Sc3CuZn2CdSi2 (Amm2)

This crystal was modelled from Sc3CuZn3Si2 (P-62m; itself a constructed crystal) by replacing 33.3% of the Zn by Cd in an ordered pattern.

Method
r2SCAN: meta-GGA DFT (VASP), gave the structure
PBEsol: plane-wave DFT (VASP), relaxed for itself
SevenNet-l3i5: machine-learned potential, relaxed for itself

Computing times, on virtual CPUs of a shared Intel Xeon server
Method | k-points | One run
r2SCAN (VASP) | 6×6×8 | not given
PBEsol (VASP) | 6×6×8 | not given
MS2 (GPAW) | 6×6×8 | 4.4 min on 8 CPUs
r2SCAN-L (VASP) | 6×6×8 | not given
HSE06 (VASP) | 6×6×8 | not given
SevenNet-l3i5 | n/a | under 1 s on 1 CPU
One run is the wall time to compute the 9-atom cell from scratch, at fixed geometry with those k-points, plus any analysis of its bands, orbitals and charges, which differs between methods. HSE06 (VASP) takes its exact exchange from every second k-point along each axis.

Optical values are for the mean permittivity over polarisations, from direct transitions, broadened by 0.1 eV or more, and lack excitons, local fields and phonons. They have a k-mesh of their own (8×8×12), which can leave them a few per cent off. Free electrons have Gaussian fillings of 0.2 eV here, and an assumed damping of 0.1 eV. In tests on known metals, the reflectance of orange or red light was typically 5 points off, but up to 30 in coloured ones such as copper and gold. In tests on known crystals, the index and extinction at 193 nm were typically 0.1 off, and at times 0.6.

Structure
{"space_group": "Amm2 (No. 38)", "abc_angstrom": [4.076, 11.299, 6.652], "angles": [90, 90, 90], "sites": [["Si", "4e", 0.5, 0.1725, 0.4919], ["Sc", "2a", 0, 0, 0.4169], ["Sc", "4d", 0, 0.2875, 0.2842], ["Cu", "2a", 0, 0, 0.0176], ["Cd", "2b", 0.5, 0, 0.7607], ["Zn", "4e", 0.5, 0.1202, 0.1263]]}

Properties
Property | r2SCAN | PBEsol | SevenNet-l3i5
Formation energy (eV/atom) | −0.570 | −0.573 | −0.538
Volume per atom (Å³) | 17.02 | 16.59 | 17.33
Reflectance at 589 nm (%) | 53.2 | 55.7 | n/a
Refractive index at 589 nm | 4.06 | 3.78 | n/a
Extinction coefficient at 193 nm | 2.44 | 2.44 | n/a
Bulk modulus (GPa) | n/a | n/a | 95

It has no band gap in r2SCAN, and the states at the Fermi level are mainly Sc d. It has none in HSE06 either.

Stability
At 0 K, SevenNet-l3i5 finds no imaginary vibration in a supercell of 72 atoms. Its r2SCAN energy of mixing from Sc3CuZn3Si2 and Sc3CuCd3Si2 in the P-62m structure is +5 meV/atom.